Relaxed structures from a DFT study of the reaction Mg* + SiF4(g) → [1 Si in Mg's place, with 2 F adsorbed]* + MgF2(g) at a top Mg atom (originally bonded to 5 O) on bare MgO(100)

They can include metastable forms and reference structures, such as a clean host or a free molecule. Learned potentials proposed many of the starting structures, and made any amorphous part.

A slab (F2Mg47O48Si), relaxed in r2SCAN+rVV10 with the first 32 atoms held:
98
Lattice="11.8655 0 0 0 11.8655 0 0 0 25" pbc="T T F"
O 1.464 1.476 6
O 4.431 1.476 6
O 7.397 1.476 6
O 10.364 1.476 6
Mg 2.948 2.96 6.04
Mg 5.915 2.96 6.04
Mg 8.881 2.96 6.04
Mg 11.847 2.96 6.04
O 1.464 4.442 6
O 4.431 4.442 6
O 7.397 4.442 6
O 10.364 4.442 6
Mg 2.948 5.926 6.04
Mg 5.915 5.926 6.04
Mg 8.881 5.926 6.04
Mg 11.847 5.926 6.04
O 1.464 7.408 6
O 4.431 7.408 6
O 7.397 7.408 6
O 10.364 7.408 6
Mg 2.948 8.892 6.04
Mg 5.915 8.892 6.04
Mg 8.881 8.892 6.04
Mg 11.847 8.892 6.04
O 1.464 10.375 6
O 4.431 10.375 6
O 7.397 10.375 6
O 10.364 10.375 6
Mg 2.948 11.859 6.04
Mg 5.915 11.859 6.04
Mg 8.881 11.859 6.04
Mg 11.847 11.859 6.04
Mg 1.462 1.479 8.107
Mg 4.435 1.483 8.088
Mg 7.416 1.484 8.102
Mg 10.346 1.476 8.127
O 2.939 2.967 8.096
O 8.874 2.951 8.101
O 11.863 2.974 8.114
Mg 1.456 4.44 8.109
Mg 4.429 4.447 8.079
Mg 7.412 4.408 8.123
O 2.954 5.924 8.132
O 5.913 5.935 8.111
O 8.87 5.909 8.145
O 11.842 5.919 8.134
Mg 1.455 7.412 8.119
Mg 4.438 7.413 8.118
Mg 7.398 7.405 8.123
Mg 10.365 7.405 8.124
O 2.957 8.89 8.125
O 5.918 8.893 8.142
O 8.88 8.886 8.134
O 11.848 8.887 8.122
Mg 1.464 10.371 8.111
Mg 4.445 10.381 8.117
Mg 7.419 10.401 8.148
Mg 10.355 10.393 8.141
O 0.005 11.842 8.103
O 2.964 11.864 8.123
O 5.91 11.854 8.106
O 8.872 11.864 8.15
O 5.878 2.99 8.169
Mg 10.336 4.401 8.151
O 10.478 1.461 10.123
O 4.535 1.644 10.133
O 7.078 1.715 10.057
O 4.58 4.281 10.125
Mg 5.933 0.026 10.196
O 1.529 1.472 10.229
Mg 11.847 2.944 10.192
Mg 2.947 2.958 10.172
Si 5.888 2.972 10.244
O 7.199 4.285 10.176
O 1.503 4.451 10.242
Mg 5.913 5.917 10.185
Mg 8.908 5.915 10.207
Mg 11.835 5.918 10.214
Mg 2.906 5.964 10.187
O 1.462 7.413 10.24
O 10.366 7.397 10.242
Mg 2.946 8.902 10.202
Mg 5.928 8.905 10.219
Mg 8.893 8.887 10.212
Mg 11.851 8.89 10.208
O 1.482 10.372 10.228
O 4.436 10.413 10.247
Mg 2.938 11.845 10.183
Mg 0.014 11.86 10.181
O 10.328 4.424 10.293
O 4.424 7.375 10.251
O 7.402 7.368 10.253
O 10.396 10.35 10.267
O 7.409 10.404 10.268
Mg 8.857 2.752 10.516
Mg 8.997 11.835 10.486
F 8.733 1.236 11.932
F 5.832 2.973 11.887

A slab (F2Mg47O48Si), relaxed in r2SCAN+rVV10 with the first 32 atoms held:
98
Lattice="11.8655 0 0 0 11.8655 0 0 0 25" pbc="T T F"
O 1.464 1.476 6
O 4.431 1.476 6
O 7.397 1.476 6
O 10.364 1.476 6
Mg 2.948 2.96 6.04
Mg 5.915 2.96 6.04
Mg 8.881 2.96 6.04
Mg 11.847 2.96 6.04
O 1.464 4.442 6
O 4.431 4.442 6
O 7.397 4.442 6
O 10.364 4.442 6
Mg 2.948 5.926 6.04
Mg 5.915 5.926 6.04
Mg 8.881 5.926 6.04
Mg 11.847 5.926 6.04
O 1.464 7.408 6
O 4.431 7.408 6
O 7.397 7.408 6
O 10.364 7.408 6
Mg 2.948 8.892 6.04
Mg 5.915 8.892 6.04
Mg 8.881 8.892 6.04
Mg 11.847 8.892 6.04
O 1.464 10.375 6
O 4.431 10.375 6
O 7.397 10.375 6
O 10.364 10.375 6
Mg 2.948 11.859 6.04
Mg 5.915 11.859 6.04
Mg 8.881 11.859 6.04
Mg 11.847 11.859 6.04
O 2.958 0.006 8.131
O 8.875 -0.001 8.131
O 11.847 0 8.126
Mg 1.474 1.494 8.126
Mg 4.432 1.487 8.1
Mg 7.398 1.475 8.084
Mg 10.369 1.481 8.115
O 2.952 2.958 8.115
O 8.886 2.955 8.103
O 11.84 2.953 8.127
Mg 7.386 4.442 8.1
Mg 10.367 4.441 8.116
Mg 1.483 4.461 8.141
Mg 4.42 4.454 8.109
O 2.956 5.918 8.133
O 5.916 5.922 8.115
O 8.867 5.916 8.131
O 11.834 5.927 8.12
Mg 1.478 7.395 8.139
Mg 4.413 7.39 8.141
Mg 7.379 7.4 8.126
Mg 10.369 7.411 8.117
O 2.946 8.905 8.12
O 5.921 8.899 8.128
O 8.874 8.892 8.126
O 11.841 8.898 8.114
Mg 1.463 10.371 8.117
Mg 4.432 10.372 8.116
Mg 7.393 10.37 8.115
Mg 10.37 10.368 8.115
O 5.918 11.853 8.104
O 5.935 2.938 8.18
O 4.611 1.621 10.147
O 7.239 1.635 10.126
O 4.684 4.19 10.101
O 7.253 4.262 10.147
Mg 5.914 -0.001 10.182
O 10.328 1.468 10.245
Mg 2.966 3.022 10.25
Mg 8.874 2.96 10.182
Mg 11.855 2.973 10.21
O 1.44 4.434 10.197
O 10.313 4.446 10.24
Mg 5.853 5.908 10.248
Mg 11.847 5.93 10.208
Mg 8.9 5.955 10.194
O 1.425 7.449 10.227
O 4.44 7.432 10.198
O 10.353 7.412 10.231
Mg 2.943 8.893 10.208
Mg 5.9 8.884 10.21
Mg 8.881 8.882 10.205
Mg 11.846 8.893 10.203
O 1.461 10.386 10.23
O 4.427 10.425 10.24
O 7.405 10.411 10.245
O 10.367 10.372 10.234
Mg 2.919 11.839 10.193
Mg 8.921 11.818 10.189
Mg 11.856 11.857 10.205
O 1.504 1.476 10.251
Si 5.925 2.949 10.254
O 7.397 7.37 10.251
Mg 2.858 6.016 10.527
F 5.966 2.908 11.892
F 3.29 5.577 12.239

A slab (F2Mg47O48Si), relaxed in r2SCAN+rVV10 with the first 32 atoms held:
98
Lattice="11.8655 0 0 0 11.8655 0 0 0 25" pbc="T T F"
O 1.464 1.476 6
O 4.431 1.476 6
O 7.397 1.476 6
O 10.364 1.476 6
Mg 2.948 2.96 6.04
Mg 5.915 2.96 6.04
Mg 8.881 2.96 6.04
Mg 11.847 2.96 6.04
O 1.464 4.442 6
O 4.431 4.442 6
O 7.397 4.442 6
O 10.364 4.442 6
Mg 2.948 5.926 6.04
Mg 5.915 5.926 6.04
Mg 8.881 5.926 6.04
Mg 11.847 5.926 6.04
O 1.464 7.408 6
O 4.431 7.408 6
O 7.397 7.408 6
O 10.364 7.408 6
Mg 2.948 8.892 6.04
Mg 5.915 8.892 6.04
Mg 8.881 8.892 6.04
Mg 11.847 8.892 6.04
O 1.464 10.375 6
O 4.431 10.375 6
O 7.397 10.375 6
O 10.364 10.375 6
Mg 2.948 11.859 6.04
Mg 5.915 11.859 6.04
Mg 8.881 11.859 6.04
Mg 11.847 11.859 6.04
O 0.003 0.011 8.107
O 2.959 0.007 8.127
O 5.897 0.013 8.093
O 8.875 0.003 8.111
Mg 7.415 1.447 8.122
Mg 1.458 1.478 8.11
Mg 4.432 1.48 8.09
O 2.94 2.965 8.106
O 8.876 2.956 8.125
Mg 1.455 4.439 8.121
Mg 4.431 4.448 8.092
Mg 7.395 4.444 8.105
Mg 10.357 4.434 8.127
O 2.956 5.914 8.132
O 5.915 5.93 8.113
O 8.871 5.912 8.148
O 11.844 5.915 8.133
Mg 1.459 7.412 8.11
Mg 4.442 7.414 8.114
Mg 7.418 7.439 8.142
Mg 10.351 7.44 8.14
O 0.005 8.872 8.097
O 2.958 8.889 8.119
O 5.905 8.883 8.125
O 8.881 8.882 8.113
Mg 1.459 10.369 8.108
Mg 4.445 10.378 8.112
Mg 7.434 10.382 8.132
Mg 10.343 10.369 8.117
Mg 10.335 1.436 8.15
O 5.903 2.971 8.217
O 11.838 2.955 8.15
O 4.573 1.657 10.144
O 4.585 4.283 10.139
O 7.324 10.426 10.136
O 10.495 10.352 10.102
Mg 5.922 0.007 10.165
O 1.501 1.472 10.242
O 7.16 1.7 10.165
Mg 8.854 2.923 10.202
Mg 11.83 2.942 10.227
Mg 2.948 2.959 10.182
O 7.206 4.281 10.157
Mg 5.918 5.931 10.193
Mg 11.844 5.935 10.212
Mg 2.911 5.968 10.189
Mg 8.926 5.984 10.207
O 1.471 7.41 10.229
O 4.425 7.375 10.244
Mg 2.952 8.899 10.196
Mg 5.935 8.917 10.202
Mg 11.863 8.892 10.184
O 1.494 10.368 10.221
O 4.417 10.417 10.236
Mg -0.001 11.833 10.178
Mg 2.918 11.822 10.185
O 10.319 1.439 10.303
Si 5.899 2.97 10.259
O 1.497 4.447 10.254
O 10.32 4.435 10.258
O 7.402 7.372 10.28
O 10.383 7.405 10.269
Mg 8.911 8.957 10.514
Mg 8.997 11.591 10.582
F 5.853 2.998 11.906
F 8.94 10.228 12.09

A slab (F2Mg47O48Si), relaxed in r2SCAN+rVV10 with the first 32 atoms held:
98
Lattice="11.8655 0 0 0 11.8655 0 0 0 25" pbc="T T F"
O 1.464 1.476 6
O 4.431 1.476 6
O 7.397 1.476 6
O 10.364 1.476 6
Mg 2.948 2.96 6.04
Mg 5.915 2.96 6.04
Mg 8.881 2.96 6.04
Mg 11.847 2.96 6.04
O 1.464 4.442 6
O 4.431 4.442 6
O 7.397 4.442 6
O 10.364 4.442 6
Mg 2.948 5.926 6.04
Mg 5.915 5.926 6.04
Mg 8.881 5.926 6.04
Mg 11.847 5.926 6.04
O 1.464 7.408 6
O 4.431 7.408 6
O 7.397 7.408 6
O 10.364 7.408 6
Mg 2.948 8.892 6.04
Mg 5.915 8.892 6.04
Mg 8.881 8.892 6.04
Mg 11.847 8.892 6.04
O 1.464 10.375 6
O 4.431 10.375 6
O 7.397 10.375 6
O 10.364 10.375 6
Mg 2.948 11.859 6.04
Mg 5.915 11.859 6.04
Mg 8.881 11.859 6.04
Mg 11.847 11.859 6.04
O 2.958 0.003 8.118
Mg 4.396 1.441 8.06
Mg 7.457 1.439 8.074
Mg 1.458 1.488 8.109
Mg 10.36 1.479 8.132
O 2.95 2.958 8.094
O 5.907 2.952 8.134
O 8.862 2.954 8.114
O 11.864 2.98 8.124
Mg 1.472 4.466 8.141
Mg 4.394 4.502 8.074
Mg 7.423 4.468 8.124
O 2.95 5.926 8.147
O 5.909 5.907 8.114
O 11.837 5.922 8.145
Mg 1.477 7.402 8.145
Mg 4.434 7.405 8.133
Mg 10.368 7.413 8.128
O 2.939 8.913 8.105
O 5.935 8.909 8.124
O 8.877 8.882 8.145
O 11.844 8.889 8.127
Mg 1.457 10.367 8.103
Mg 4.443 10.368 8.109
Mg 7.421 10.383 8.141
Mg 10.357 10.387 8.145
O 0.003 11.849 8.105
O 5.913 11.861 8.094
O 8.881 11.86 8.147
Mg 10.343 4.409 8.16
O 8.867 5.912 8.162
Mg 7.364 7.388 8.16
Si 5.895 2.94 9.884
O 7.063 1.7 10.047
O 4.655 4.109 10.047
O 10.48 1.466 10.133
O 4.598 1.643 10.136
O 4.421 7.524 10.133
O 1.545 1.476 10.232
Mg 2.951 2.977 10.18
Mg 11.855 2.957 10.207
O 7.136 4.181 10.222
Mg 11.846 5.929 10.225
Mg 8.917 5.962 10.225
O 10.364 7.409 10.249
Mg 2.953 8.925 10.183
Mg 5.912 8.9 10.208
Mg 8.884 8.891 10.224
Mg 11.852 8.897 10.22
O 1.475 10.385 10.222
O 4.432 10.456 10.233
Mg 2.92 11.83 10.178
Mg 0.015 11.863 10.182
Mg 5.932 11.862 10.18
O 10.305 4.431 10.3
O 1.5 4.456 10.265
O 7.387 7.35 10.3
O 1.448 7.439 10.276
O 7.411 10.41 10.265
O 10.394 10.358 10.275
Mg 8.861 2.768 10.494
Mg 5.724 5.906 10.492
Mg 2.923 6.048 10.496
Mg 9.003 11.833 10.495
F 8.692 1.264 11.919
F 4.219 5.737 11.919
